Relaxed point defects in Ag2ZnSnSe3S (Cm)

Each is one defect in a periodic cell, named by the atoms that it adds and removes. Nearby atoms may have rearranged, and its site needn't be the most stable one. Unless it was free, the lattice is the bulk crystal's, which may come from another functional.

One interstitial Sn atom (Ag12S6Se18Sn7Zn6, charge +1, atomic moments summing to 0.7 μB), loosely relaxed in r2SCAN+rVV10:
49
Lattice="3.9565 8.0637 -6.2461 3.9867 8.0637 6.2288 7.9432 -8.0637 -0.0173" pbc="T T T"
S 8.032 4.111 -4.657
S 4.086 8.044 -4.614
Sn 9.998 0.108 -3.297
Sn 6.041 4.062 -3.294
Zn 9.846 4.057 -3.218
Zn 5.921 8.024 -3.214
Sn 5.963 11.946 -3.055
Se 9.696 -2.035 -1.855
Se 6.013 -1.869 -1.792
Se 5.995 1.977 -1.807
Se 13.816 6.183 -1.776
Se 9.866 2.114 -1.723
Se 2.156 2.188 -1.681
Se 9.973 6.014 -1.739
Se 6.003 6.083 -1.706
Se 9.856 10.244 -1.722
Se 6.049 9.838 -1.585
Ag 3.904 4.764 -0.96
Ag 11.909 2.235 -0.164
Ag 7.906 14.382 -0.192
Ag 8.106 -6.257 -0.085
Ag 11.841 10.341 -0.075
Ag 4.131 -2.05 -0.01
Ag 7.889 1.929 -0.009
Ag 11.918 5.949 0.049
Ag 8.023 6.184 -0.038
Ag 4.168 2.189 0.092
Ag 8.024 9.991 0.171
Ag 7.589 -1.947 0.252
Sn 10.409 -1.865 0.992
Se 11.939 8.166 1.41
Se 7.938 12.244 1.444
Se 3.931 0.043 1.546
Se 8 4.06 1.513
Se 7.843 -4.197 1.572
Se 11.927 0.245 1.634
S 12.014 4.014 1.579
S 8.099 8.02 1.628
S 7.955 0.117 1.694
S 4.153 4.117 1.696
Zn 10.017 8.116 2.917
Zn 5.984 12.065 2.9
Zn 6.101 4.114 3.026
Sn 10.044 4.074 3.026
Sn 5.95 0.073 3.109
Zn 9.861 0.213 3.13
Sn 6.158 8.094 3.111
Se 9.976 2.082 4.623
Se 6.063 6.003 4.578

S in place of one Ag atom (Ag11S7Se18Sn6Zn6, charge +1), relaxed in r2SCAN+rVV10:
48
Lattice="3.9565 8.0637 -6.2461 3.9867 8.0637 6.2288 7.9432 -8.0637 -0.0173" pbc="T T T"
S 7.977 4.009 -4.67
S 4.036 8.153 -4.312
Sn 5.976 4.014 -3.251
Zn 9.692 3.961 -3.152
Sn 9.718 -0.02 -3.072
Zn 6.186 8.079 -3.113
Se 1.872 2.105 -1.864
Se 9.972 -2.172 -1.768
Se 5.977 -1.983 -1.8
Se 5.96 1.949 -1.754
Se 10.008 5.961 -1.798
Se 10.019 10.115 -1.783
Se 5.996 6.081 -1.744
Se 13.989 6.203 -1.739
Se 9.915 2.06 -1.646
Se 6.011 10.017 -1.632
Ag 3.854 2.186 -0.184
Ag 12.139 10.303 -0.222
Ag 7.948 -2.137 -0.052
Ag 8.052 6.219 -0.082
Ag 4.006 -2.15 -0.048
Ag 11.945 2.141 0.036
Ag 4.029 5.782 -0.022
Ag 11.988 6.061 -0.049
Ag 8.08 10.019 0.013
Ag 8.065 14.512 0.044
Ag 7.91 1.791 0.067
S 8.114 -6.245 0.788
Se 3.964 0.04 1.443
Se 7.898 4.043 1.415
Se 3.953 7.982 1.413
Se 11.851 8.196 1.449
Se 7.94 12.252 1.411
S 8.016 -0.202 1.543
S 11.963 4.124 1.505
S 4.083 3.932 1.629
S 8.022 8.074 1.564
Se 7.942 -4.163 1.744
Zn 13.874 3.996 2.837
Zn 9.931 0.044 2.89
Sn 9.965 4.008 2.922
Sn 6.003 8.078 2.948
Sn 6.027 -0.017 2.966
Zn 6.009 4.021 2.981
Zn 9.88 8.061 2.967
Sn 2.246 4.05 3.198
Se 10.148 1.959 4.37
Se 5.985 6.009 4.46

S in place of one Zn atom (Ag12S7Se18Sn6Zn5, charge +2), loosely relaxed in r2SCAN+rVV10:
48
Lattice="3.9565 8.0637 -6.2461 3.9867 8.0637 6.2288 7.9432 -8.0637 -0.0173" pbc="T T T"
S 11.84 0.089 -4.721
S 7.997 4.066 -4.651
Sn 9.885 0.005 -3.285
Sn 5.995 3.965 -3.295
Zn 9.902 3.985 -3.3
S 5.982 7.881 -2.949
Se 10 -2.11 -1.839
Se 9.905 2.07 -1.783
Se 9.981 5.942 -1.806
Se 9.921 10.128 -1.811
Se 6.106 -1.929 -1.683
Se 6.001 2.017 -1.667
Se 2.079 2.091 -1.746
Se 13.847 6.123 -1.742
Se 6.071 6.178 -1.591
Se 6.046 10.084 -1.557
Ag 7.992 -6.188 -0.158
Ag 4.036 -2.198 -0.171
Ag 11.872 2.143 -0.083
Ag 11.882 10.275 -0.076
Ag 8.15 -1.977 0.016
Ag 8.03 1.911 0.047
Ag 11.88 5.913 0.036
Ag 3.883 5.956 0.006
Ag 7.871 14.382 -0.049
Ag 4.023 2.055 0.051
Ag 8.245 6.243 0.052
Ag 8.079 9.929 0.071
Se 4.077 -0.12 1.413
Se 7.934 12.157 1.434
Se 7.938 -4.12 1.493
Se 11.913 0.026 1.499
Se 7.922 4.08 1.513
Se 11.798 8.117 1.456
S 8.096 -0.032 1.575
S 4.036 4.031 1.598
S 11.975 3.993 1.602
S 8.046 8.074 1.703
Zn 5.958 12.043 2.933
Sn 6.102 -0.022 2.977
Zn 9.953 0.024 2.984
Zn 5.931 4.037 2.97
Sn 2.048 4.05 3.021
Sn 9.993 4.064 3.028
Sn 6.005 8.039 3.057
Zn 9.949 8.088 3.058
Se 9.926 1.971 4.493
Se 5.93 5.946 4.516

Se in place of one Ag atom (Ag11S6Se19Sn6Zn6, charge +1), loosely relaxed in r2SCAN+rVV10:
48
Lattice="3.9565 8.0637 -6.2461 3.9867 8.0637 6.2288 7.9432 -8.0637 -0.0173" pbc="T T T"
S 7.972 3.996 -4.661
S 4.029 8.02 -4.289
Sn 5.971 4.006 -3.243
Zn 9.715 3.958 -3.172
Sn 9.726 -0.025 -3.084
Zn 6.149 8.045 -3.087
Se 1.95 2.097 -1.864
Se 9.944 -2.172 -1.757
Se 5.94 -1.97 -1.816
Se 5.963 1.941 -1.75
Se 10.022 5.952 -1.793
Se 10.005 10.12 -1.771
Se 9.93 2.059 -1.666
Se 6.023 6.05 -1.711
Se 13.99 6.214 -1.731
Se 5.984 10.02 -1.652
Ag 12.141 10.313 -0.24
Ag 7.901 -2.042 -0.079
Ag 3.914 2.155 -0.116
Ag 8.087 6.219 -0.068
Ag 4.006 -2.16 -0.025
Ag 7.923 1.81 0.048
Ag 11.938 2.14 0.043
Ag 4.021 5.785 -0.046
Ag 11.997 6.076 -0.036
Ag 8.045 10.015 -0.009
Ag 8.066 14.47 0.028
Se 8.302 -6.246 0.702
Se 7.874 4.046 1.419
Se 3.94 7.98 1.413
Se 11.846 8.211 1.448
Se 7.932 12.219 1.426
Se 3.952 0.014 1.481
S 11.96 4.125 1.507
S 8.005 -0.156 1.559
S 4.064 3.958 1.633
S 8.003 8.082 1.562
Se 7.948 -4.067 1.704
Zn 13.859 4.01 2.842
Zn 9.925 0.048 2.899
Sn 9.95 4.019 2.908
Sn 5.988 8.052 2.945
Sn 6.021 -0.017 2.986
Zn 5.983 4.017 2.984
Zn 9.869 8.073 2.955
Sn 2.216 4.066 3.192
Se 10.157 1.976 4.363
Se 5.995 6 4.468

Ag in place of one S atom (Ag13S5Se18Sn6Zn6, charge +1), loosely relaxed in r2SCAN+rVV10:
48
Lattice="3.9565 8.0637 -6.2461 3.9867 8.0637 6.2288 7.9432 -8.0637 -0.0173" pbc="T T T"
S 8.033 4.083 -4.613
Ag 4.33 6.652 -3.835
Sn 10.125 0.079 -3.431
Sn 6.106 3.921 -3.165
Zn 9.861 3.996 -3.156
Zn 6.484 8.134 -2.901
Se 6.003 -1.972 -1.759
Se 13.823 6.105 -1.752
Se 9.995 10.215 -1.799
Se 9.722 -1.987 -1.746
Se 5.986 1.885 -1.68
Se 9.8 2.044 -1.749
Se 2.192 2.102 -1.743
Se 9.994 5.988 -1.727
Se 5.975 6.061 -1.691
Se 5.944 10.066 -1.627
Ag 7.966 -5.636 -0.511
Ag 8.006 13.779 -0.334
Ag 11.746 2.092 -0.077
Ag 3.791 5.918 -0.134
Ag 8.064 10.006 -0.064
Ag 4.068 -2.144 -0.028
Ag 8.119 6.323 0.015
Ag 7.864 -2.123 0.136
Ag 7.947 1.822 0.084
Ag 4.092 2.201 0.112
Ag 11.937 5.858 0.094
Ag 11.872 10.214 0.069
Se 7.903 4.087 1.405
Se 4.057 -0.002 1.529
Se 11.888 -0.033 1.456
Se 11.854 8.058 1.494
Se 7.876 -4.269 1.618
S 8.063 -0.101 1.611
S 11.965 3.924 1.63
S 4.041 4.133 1.635
S 8.02 8.184 1.631
Se 7.93 12.128 1.615
Zn 5.983 4.089 2.935
Zn 9.977 -0.024 2.965
Sn 2.058 4.022 3.035
Sn 9.925 4.032 2.974
Zn 9.941 8.041 2.978
Sn 5.99 8.114 2.982
Sn 6.132 0.01 3.064
Zn 13.774 4.108 3.083
Se 9.806 1.934 4.451
Se 6.111 6.03 4.45

Ag in place of one S atom (Ag13S5Se18Sn6Zn6, charge -1), loosely relaxed in r2SCAN+rVV10:
48
Lattice="3.9565 8.0637 -6.2461 3.9867 8.0637 6.2288 7.9432 -8.0637 -0.0173" pbc="T T T"
Ag 4.246 8.105 -4.857
S 7.99 4.045 -4.499
Sn 10.016 0.011 -3.425
Zn 5.929 -0.007 -3.094
Zn 9.883 3.995 -3.088
Sn 6.014 4.057 -3.069
Zn 6.229 8.072 -2.799
Se 10.034 10.049 -2.002
Se 2.236 2.13 -1.882
Se 10.088 6.09 -1.94
Se 9.845 -2.053 -1.833
Se 9.876 1.993 -1.746
Se 13.841 6.078 -1.672
Se 6.038 -1.974 -1.585
Se 6.002 1.958 -1.585
Se 6.004 6.069 -1.471
Se 6.116 10.079 -1.469
Ag 8.097 -5.795 -0.445
Ag 8.117 13.903 -0.364
Ag 11.842 2.133 -0.066
Ag 8.306 6.32 -0.102
Ag 3.768 5.939 -0.029
Ag 8.4 10.037 0.024
Ag 11.642 10.286 0.04
Ag 8.099 -2.153 0.147
Ag 8.052 1.878 0.138
Ag 11.754 5.95 0.083
Ag 4.075 -2.111 0.159
Ag 4.049 2.067 0.183
Se 2.765 -0.014 1.153
Se 7.994 4.134 1.449
S 8.288 -0.113 1.545
Se 11.904 0.008 1.519
Se 11.74 8.112 1.542
Se 7.937 -4.31 1.632
S 11.915 3.995 1.64
S 4.029 4.072 1.644
S 8.118 8.116 1.635
Se 7.999 12.213 1.552
Sn 5.914 -0.04 2.44
Zn 6.003 3.997 2.931
Zn 13.861 4.1 2.917
Sn 6.066 8.071 2.938
Zn 9.979 -0.02 3.061
Sn 2.086 3.976 3.115
Sn 9.943 4.032 3.095
Se 6.212 5.969 4.367
Se 9.837 1.935 4.59

Ag in place of one Se atom (Ag13S6Se17Sn6Zn6, charge +1), relaxed in r2SCAN+rVV10:
48
Lattice="3.9565 8.0637 -6.2461 3.9867 8.0637 6.2288 7.9432 -8.0637 -0.0173" pbc="T T T"
S 7.976 3.888 -4.597
S 4.009 7.97 -4.619
Zn 10.01 4.472 -3.612
Zn 5.906 8.031 -3.329
Sn 5.895 4.126 -3.243
Sn 10.055 0.218 -3.058
Ag 8.716 2.409 -2.359
Se 5.705 10.015 -1.861
Se 6.063 1.946 -1.849
Se 9.919 5.964 -1.759
Se 13.946 6.129 -1.792
Se 10.032 -2.028 -1.742
Se 5.954 -1.923 -1.734
Se 2.059 2.107 -1.709
Se 6.008 6.152 -1.729
Se 9.922 10.172 -1.679
Ag 7.726 9.899 -0.207
Ag 8.024 -1.784 -0.125
Ag 11.97 5.75 -0.146
Ag 8.013 -6.325 -0.031
Ag 4.091 2.094 -0.044
Ag 4.025 5.735 -0.022
Ag 7.98 6.316 0.016
Ag 11.953 9.951 0.015
Ag 7.981 14.19 -0.04
Ag 4.07 -2.21 0.078
Ag 7.617 1.938 0.213
Ag 12.348 2.085 0.295
Se 7.985 -4.029 1.333
Se 3.985 -0.02 1.524
Se 7.951 4.125 1.512
Se 12.013 7.845 1.492
Se 3.994 7.927 1.533
Se 7.863 12.032 1.455
S 8.019 8.176 1.626
S 8.013 -0.032 1.653
S 4.093 3.938 1.669
S 11.991 4.068 1.68
Zn 10.011 7.954 2.828
Zn 9.957 0.036 2.971
Sn 2.039 4.078 2.983
Zn 5.989 4.056 3.04
Zn 13.902 4.106 3.03
Sn 6.015 0.055 3.076
Sn 9.992 4.025 3.075
Sn 6.049 8.062 3.078
Se 9.971 1.936 4.52
Se 6.056 5.977 4.562

Ag in place of one Se atom (Ag13S6Se17Sn6Zn6, charge -1), relaxed in r2SCAN+rVV10:
48
Lattice="3.9565 8.0637 -6.2461 3.9867 8.0637 6.2288 7.9432 -8.0637 -0.0173" pbc="T T T"
S 8.012 4.135 -4.787
S 3.963 8.045 -4.641
Zn 9.964 4.231 -3.573
Zn 5.89 8.13 -3.355
Sn 6.064 4.139 -3.283
Sn 9.92 0.134 -3.151
Sn 9.92 7.751 -2.842
Se 6.315 1.97 -1.882
Se 13.907 6.152 -1.885
Se 10.058 -2.091 -1.789
Se 6.084 6.188 -1.763
Se 5.757 10.062 -1.763
Se 9.931 10.202 -1.767
Se 5.959 -1.857 -1.7
Se 2.258 2.03 -1.72
Ag 9.076 2.15 -1.666
Se 10.035 4.481 -1.239
Ag 8.281 6.237 -0.286
Ag 8.134 -6.287 -0.159
Ag 11.565 2.384 -0.241
Ag 7.889 9.913 -0.203
Ag 3.876 -1.877 -0.059
Ag 8.091 -1.742 -0.132
Ag 4.405 2.1 -0.058
Ag 12.104 5.757 -0.06
Ag 4.067 5.983 -0.014
Ag 11.894 10.149 -0.025
Ag 7.864 14.189 0.009
Ag 7.362 2.047 0.616
Se 7.97 -4.032 1.296
Se 11.883 0.167 1.362
Se 11.893 7.924 1.361
S 8.022 8.071 1.505
Se 7.953 12.024 1.504
Se 3.993 0.126 1.607
S 4.044 4.048 1.579
S 7.923 -0.045 1.676
Se 7.884 4.305 1.661
S 12.019 3.965 1.786
Zn 9.953 7.982 2.823
Zn 9.901 0.082 2.858
Sn 2.011 4.041 2.948
Sn 6.006 8.102 2.923
Zn 5.866 4.067 3.062
Sn 9.992 4.061 3.126
Zn 6.017 12.068 3.076
Se 9.975 1.925 4.522
Se 5.864 6.079 4.469

Ag in place of one Se atom (Ag13S6Se17Sn6Zn6, charge -3), relaxed in r2SCAN+rVV10:
48
Lattice="3.9565 8.0637 -6.2461 3.9867 8.0637 6.2288 7.9432 -8.0637 -0.0173" pbc="T T T"
S 8.04 4.139 -4.786
S 3.959 8.045 -4.693
Zn 9.996 4.148 -3.677
Zn 5.862 8.159 -3.382
Sn 9.945 0.17 -3.166
Sn 6.021 4.181 -3.025
Sn 9.769 7.828 -2.754
Se 13.871 6.167 -1.876
Se 10.006 -2.077 -1.828
Se 6.393 1.621 -1.753
Se 5.803 10.063 -1.787
Se 9.881 10.299 -1.785
Se 6.005 -1.945 -1.701
Se 2.292 2.071 -1.745
Ag 8.993 2.166 -1.668
Se 6.06 6.611 -1.543
Se 10.147 4.429 -1.331
Ag 8.408 6.264 -0.546
Ag 8.14 -6.328 -0.253
Ag 11.577 2.309 -0.318
Ag 8.112 -1.731 -0.07
Ag 4.455 2.177 -0.07
Ag 7.895 9.921 -0.108
Ag 7.858 14.184 -0.055
Ag 3.933 -1.907 -0.049
Ag 12.175 5.69 0.033
Ag 3.993 6.059 -0.032
Ag 11.794 10.172 0.015
Ag 7.359 1.994 0.697
Se 8.05 -4.083 1.25
Se 11.908 7.908 1.348
Se 11.821 0.194 1.432
Se 7.872 12.062 1.431
S 4.067 4.108 1.54
S 8.07 7.995 1.518
Se 3.96 0.154 1.575
Se 7.924 4.315 1.562
S 7.832 -0.117 1.798
S 11.963 3.878 1.792
Zn 9.985 7.897 2.849
Zn 9.834 0.08 2.904
Sn 6.04 8.132 2.898
Sn 2.046 4.05 2.961
Zn 5.916 4.134 2.985
Zn 6.024 12.092 2.983
Sn 9.947 3.996 3.139
Se 5.906 6.105 4.453
Se 9.907 1.884 4.566

Ag in place of one Zn atom (Ag13S6Se18Sn6Zn5, charge -1), relaxed in r2SCAN+rVV10:
48
Lattice="3.9565 8.0637 -6.2461 3.9867 8.0637 6.2288 7.9432 -8.0637 -0.0173" pbc="T T T"
S 11.834 0.01 -4.739
S 7.997 4.012 -4.585
Sn 9.934 0.005 -3.286
Zn 9.918 4.036 -3.258
Ag 5.943 8.046 -3.294
Sn 6.019 4.016 -3.134
Se 9.977 -2.059 -1.776
Se 9.973 2.073 -1.778
Se 9.973 5.993 -1.771
Se 13.934 6.175 -1.758
Se 9.974 10.121 -1.773
Se 6.002 -1.97 -1.734
Se 5.985 1.891 -1.725
Se 2.012 2.09 -1.728
Se 6.002 6.019 -1.634
Se 6.001 10.093 -1.639
Ag 7.965 -6.124 -0.028
Ag 4.036 -2.214 -0.015
Ag 8.025 -1.867 -0.036
Ag 8.006 1.871 -0.047
Ag 4.018 2.205 -0.015
Ag 11.943 2.194 -0.018
Ag 3.995 5.854 0.009
Ag 11.962 5.909 -0.043
Ag 8.035 6.19 -0.007
Ag 8.035 9.949 -0.004
Ag 11.944 10.228 -0.032
Ag 7.972 14.195 -0.021
Se 4.097 -0.005 1.386
Se 7.944 -4.001 1.52
Se 11.917 0.001 1.472
Se 7.931 4.025 1.495
Se 11.817 8.064 1.479
Se 7.967 12.082 1.542
S 8.089 0.009 1.607
S 11.994 4.052 1.63
S 8.003 8.063 1.634
S 4.021 4.027 1.684
Sn 6.048 -0.007 2.96
Zn 9.965 0.024 2.968
Zn 5.958 4.011 2.991
Sn 9.985 4.029 3.016
Zn 9.894 8.036 2.992
Sn 6.006 8.058 3.041
Zn 5.972 12.105 2.992
Sn 2.029 4.037 3.112
Se 9.967 1.961 4.486
Se 6.011 5.964 4.504

Ag in place of one Sn atom (Ag13S6Se18Sn5Zn6, charge -3), relaxed in r2SCAN+rVV10:
48
Lattice="3.9565 8.0637 -6.2461 3.9867 8.0637 6.2288 7.9432 -8.0637 -0.0173" pbc="T T T"
S 4.109 8.058 -4.679
S 8.009 4.061 -4.591
Ag 9.998 -0.032 -3.278
Zn 5.881 8.043 -3.333
Zn 9.932 -3.922 -3.161
Zn 9.887 3.915 -3.153
Sn 5.999 4.031 -3.199
Se 5.989 -1.921 -1.75
Se 2.02 2.087 -1.77
Se 9.985 5.967 -1.771
Se 9.973 -2.104 -1.684
Se 5.98 1.938 -1.744
Se 9.959 2.072 -1.713
Se 6 6.124 -1.742
Se 13.943 6.095 -1.743
Se 5.997 9.978 -1.74
Se 9.987 10.171 -1.745
Ag 11.899 2.232 -0.066
Ag 8.063 -6.188 0.01
Ag 4.034 -2.15 -0.016
Ag 8.032 -1.881 -0.033
Ag 8.041 1.882 -0.042
Ag 3.992 2.151 -0.028
Ag 3.974 5.881 -0.019
Ag 11.941 5.949 0.018
Ag 8.026 6.193 -0.045
Ag 8.003 9.932 -0.028
Ag 11.971 10.197 0.024
Ag 8.03 14.259 -0.009
Se 11.833 8.075 1.449
Se 7.888 -4.017 1.537
Se 3.999 0.011 1.524
Se 11.893 0.015 1.47
Se 7.935 4.042 1.513
Se 7.926 12.081 1.515
S 8.035 0.011 1.626
S 7.979 8.052 1.629
S 4.044 4.015 1.656
S 12.034 4.031 1.654
Zn 9.975 8.076 2.881
Sn 6.043 -0.001 3.047
Zn 9.941 -0.008 2.989
Sn 2.015 4.004 3.043
Zn 5.961 4.015 2.983
Sn 10.019 4.047 3.026
Sn 5.985 8.053 3.035
Se 9.995 1.963 4.51
Se 6.019 5.943 4.485

Ag in place of one Sn atom (Ag13S6Se18Sn5Zn6, charge -2, atomic moments summing to 0.8 μB), relaxed in r2SCAN+rVV10:
48
Lattice="3.9565 8.0637 -6.2461 3.9867 8.0637 6.2288 7.9432 -8.0637 -0.0173" pbc="T T T"
S 4.104 8.068 -4.664
S 8.013 4.034 -4.595
Ag 10.002 -0.025 -3.276
Zn 5.889 8.061 -3.313
Zn 9.933 -3.908 -3.168
Zn 9.907 3.905 -3.172
Sn 6.001 4.033 -3.198
Se 2.043 2.106 -1.768
Se 9.977 5.947 -1.769
Se 9.97 10.157 -1.752
Se 9.954 -2.068 -1.684
Se 5.993 -1.925 -1.745
Se 5.997 1.938 -1.747
Se 9.951 2.049 -1.709
Se 5.987 6.125 -1.743
Se 13.946 6.1 -1.747
Se 5.987 9.992 -1.731
Ag 8.07 -6.22 -0.017
Ag 4.04 -2.165 -0.006
Ag 8.033 -1.921 0.001
Ag 8.045 1.892 -0.015
Ag 4.017 2.135 -0.022
Ag 11.878 2.244 -0.049
Ag 3.96 5.886 -0.013
Ag 11.937 5.946 0.007
Ag 8.009 6.206 -0.05
Ag 7.991 9.949 -0.013
Ag 11.95 10.184 0.018
Ag 8.036 14.278 -0.011
Se 7.902 -4.065 1.521
Se 3.989 -0.002 1.52
Se 11.897 0.026 1.466
Se 7.938 4.051 1.505
Se 11.849 8.061 1.454
Se 7.928 12.11 1.508
S 8.025 -0.003 1.623
S 4.045 4.018 1.641
S 7.99 8.059 1.622
S 12.03 4.052 1.651
Zn 9.977 8.07 2.891
Sn 6.033 -0.016 3.04
Zn 9.94 -0.005 2.984
Sn 2.026 4.008 3.046
Zn 5.96 4.019 2.981
Sn 10.013 4.045 3.032
Sn 5.994 8.071 3.021
Se 9.987 1.958 4.507
Se 6.027 5.966 4.478

Zn in place of one S atom (Ag12S5Se18Sn6Zn7, charge +2), loosely relaxed in r2SCAN+rVV10:
48
Lattice="3.9565 8.0637 -6.2461 3.9867 8.0637 6.2288 7.9432 -8.0637 -0.0173" pbc="T T T"
S 8.092 4.137 -4.672
Sn 10.189 0.213 -3.554
Sn 6.177 3.926 -3.241
Zn 9.849 4.039 -3.132
Zn 3.811 6.159 -2.953
Zn 6.64 8.173 -2.849
Se 6.132 -1.968 -1.797
Se 9.606 -1.988 -1.785
Se 9.749 2.058 -1.76
Se 13.812 6.112 -1.77
Se 10.019 10.254 -1.831
Se 6.025 1.937 -1.7
Se 2.219 2.095 -1.74
Se 9.939 6.038 -1.731
Se 5.96 6.095 -1.742
Se 5.964 10.066 -1.592
Ag 7.957 -5.527 -0.613
Ag 8.041 13.662 -0.497
Ag 4.213 -2.068 -0.076
Ag 11.717 2.083 -0.131
Ag 3.664 5.912 -0.1
Ag 8.115 9.922 -0.104
Ag 11.888 10.256 0.04
Ag 7.951 1.772 0.122
Ag 4.151 2.248 0.088
Ag 11.913 5.906 0.056
Ag 8.148 6.38 0.081
Ag 7.792 -2.341 0.27
Se 7.889 4.091 1.344
Se 11.905 -0.012 1.425
Se 4.089 0.042 1.502
Se 11.877 8.099 1.461
S 8.078 -0.189 1.565
S 11.924 3.939 1.557
S 4.043 4.147 1.636
Se 7.875 -4.477 1.696
S 8.05 8.244 1.669
Se 7.936 12.324 1.666
Zn 9.989 -0.023 2.927
Sn 9.896 4.041 2.926
Zn 6.006 4.13 2.907
Sn 6.164 0.041 3.035
Sn 2.071 4.01 3.048
Sn 5.992 8.114 2.974
Zn 9.988 8.086 2.985
Zn 13.629 4.005 3.085
Se 9.799 1.942 4.397
Se 6.206 6.041 4.44

Zn in place of one S atom (Ag12S5Se18Sn6Zn7, charge -2), relaxed in r2SCAN+rVV10:
48
Lattice="3.9565 8.0637 -6.2461 3.9867 8.0637 6.2288 7.9432 -8.0637 -0.0173" pbc="T T T"
Ag 4.406 6.889 -5.352
S 7.922 4.072 -4.541
Zn 12.337 1.202 -4.423
Zn 6.142 7.834 -3.475
Sn 10.025 0.022 -3.339
Zn 9.833 3.823 -3.195
Sn 5.95 4.023 -3.118
Se 6.005 9.871 -1.959
Se 6.005 -1.938 -1.792
Se 2.055 2.041 -1.795
Se 9.913 10.099 -1.782
Se 9.868 -2.111 -1.746
Se 5.941 1.937 -1.662
Se 10.123 5.835 -1.724
Se 5.973 6.147 -1.705
Se 9.705 2.005 -1.59
Se 14.48 6.622 -1.201
Ag 11.979 2.197 -0.303
Ag 3.982 -2.289 -0.156
Ag 12.229 5.994 -0.1
Ag 8.084 6.249 -0.101
Ag 3.887 5.906 0.033
Ag 7.857 10.158 -0.043
Ag 7.965 -2.283 0.05
Ag 3.948 2.108 0.087
Ag 11.83 10.239 0.06
Ag 7.885 1.663 0.272
Se 7.652 -4.606 1.379
Se 7.877 4.058 1.392
Se 4.233 -0.144 1.45
Se 11.889 0.083 1.455
S 12.025 4.007 1.499
Se 11.756 8.065 1.516
S 8.005 8.153 1.539
Se 7.953 12.341 1.483
S 3.983 4.008 1.648
S 8.175 -0.356 1.679
Zn 5.906 3.997 2.919
Sn 9.983 4.121 2.858
Zn 13.868 4.065 2.955
Sn 6.024 7.99 2.956
Zn 9.863 8.116 2.983
Sn 6.17 -0.12 3.083
Zn 10.039 -0.028 3.111
Sn 9.827 -3.757 3.153
Se 9.721 2.105 4.354
Se 5.945 5.927 4.454
Ag 11.824 0.978 5.442

Zn in place of one S atom (Ag12S5Se18Sn6Zn7, charge -1, atomic moments summing to 0.7 μB), loosely relaxed in r2SCAN+rVV10:
48
Lattice="3.9565 8.0637 -6.2461 3.9867 8.0637 6.2288 7.9432 -8.0637 -0.0173" pbc="T T T"
Ag 4.347 6.83 -5.356
Zn 12.268 1.193 -4.496
S 7.972 4.07 -4.55
Zn 6.151 7.845 -3.528
Sn 10.011 0.073 -3.306
Sn 5.974 4.012 -3.154
Zn 9.853 3.897 -3.139
Sn 13.938 4.169 -3.051
Se 5.968 9.822 -1.918
Se 5.987 -1.964 -1.783
Se 2.07 2.082 -1.801
Se 5.941 6.151 -1.759
Se 9.935 10.153 -1.775
Se 9.858 -2.064 -1.743
Se 5.948 1.936 -1.689
Se 10.074 5.904 -1.696
Se 9.69 2.056 -1.574
Se 14.368 6.399 -1.388
Ag 3.966 -2.314 -0.151
Ag 11.925 2.182 -0.245
Ag 12.18 5.968 -0.078
Ag 8.008 6.235 -0.096
Ag 7.905 10.125 -0.057
Ag 7.932 -2.244 0.034
Ag 3.888 5.903 0.002
Ag 3.972 2.127 0.061
Ag 11.849 10.216 0.078
Ag 7.854 1.709 0.261
Se 4.227 -0.122 1.416
Se 11.89 0.062 1.446
Se 7.895 4.066 1.438
Se 7.821 -4.471 1.541
S 12.026 3.997 1.527
Se 11.775 8.046 1.52
S 8.013 8.148 1.53
Se 7.949 12.324 1.472
S 4.015 4.024 1.648
S 8.122 -0.309 1.659
Sn 10.003 4.071 2.906
Sn 6.038 8.037 2.943
Zn 5.942 4.063 2.957
Zn 13.872 4.108 2.968
Zn 9.867 8.089 2.975
Sn 6.137 -0.07 3.088
Zn 9.997 -0.041 3.051
Se 9.772 2.03 4.415
Se 5.926 5.998 4.476
Ag 11.888 0.863 5.383

Zn in place of one Se atom (Ag12S6Se17Sn6Zn7, charge +2), relaxed in r2SCAN+rVV10:
48
Lattice="3.9565 8.0637 -6.2461 3.9867 8.0637 6.2288 7.9432 -8.0637 -0.0173" pbc="T T T"
S 4.046 7.948 -4.638
S 7.997 3.916 -4.545
Zn 10.012 4.644 -3.619
Zn 8.136 1.825 -3.464
Zn 5.937 8.044 -3.336
Sn 5.87 4.203 -3.179
Zn 9.946 -3.903 -3.132
Sn 10.21 0.271 -2.976
Se 6.185 1.925 -1.946
Se 5.647 10.029 -1.882
Se 13.984 6.136 -1.797
Se 6.014 -1.951 -1.722
Se 10.047 -1.961 -1.683
Se 2.171 2.149 -1.659
Se 9.916 6.017 -1.699
Se 6.009 6.211 -1.682
Se 9.85 10.237 -1.637
Ag 12.016 5.584 -0.231
Ag 7.635 9.938 -0.197
Ag 11.941 9.912 -0.101
Ag 8.126 -6.317 -0.012
Ag 4.108 -2.19 0.034
Ag 8.044 -1.762 -0.047
Ag 4.182 2.056 0.019
Ag 4.042 5.817 0.045
Ag 7.976 14.12 -0.016
Ag 7.967 6.257 0.065
Ag 7.392 1.926 0.294
Ag 12.506 2.16 0.397
Se 7.961 -4.027 1.358
Se 11.971 7.796 1.467
Se 7.871 12.022 1.514
Se 4.034 -0.064 1.555
Se 7.95 4.1 1.553
Se 4.003 7.999 1.572
S 7.951 8.181 1.607
S 8.019 0.008 1.705
S 4.11 3.958 1.665
S 12.027 4.136 1.742
Zn 9.881 7.801 2.775
Zn 9.965 0.068 3.003
Sn 2.045 4.089 2.973
Sn 6.038 0.103 3.142
Sn 9.997 3.995 3.089
Zn 5.987 4.101 3.057
Sn 6.037 8.092 3.139
Se 10.055 1.939 4.572
Se 6.059 5.999 4.599
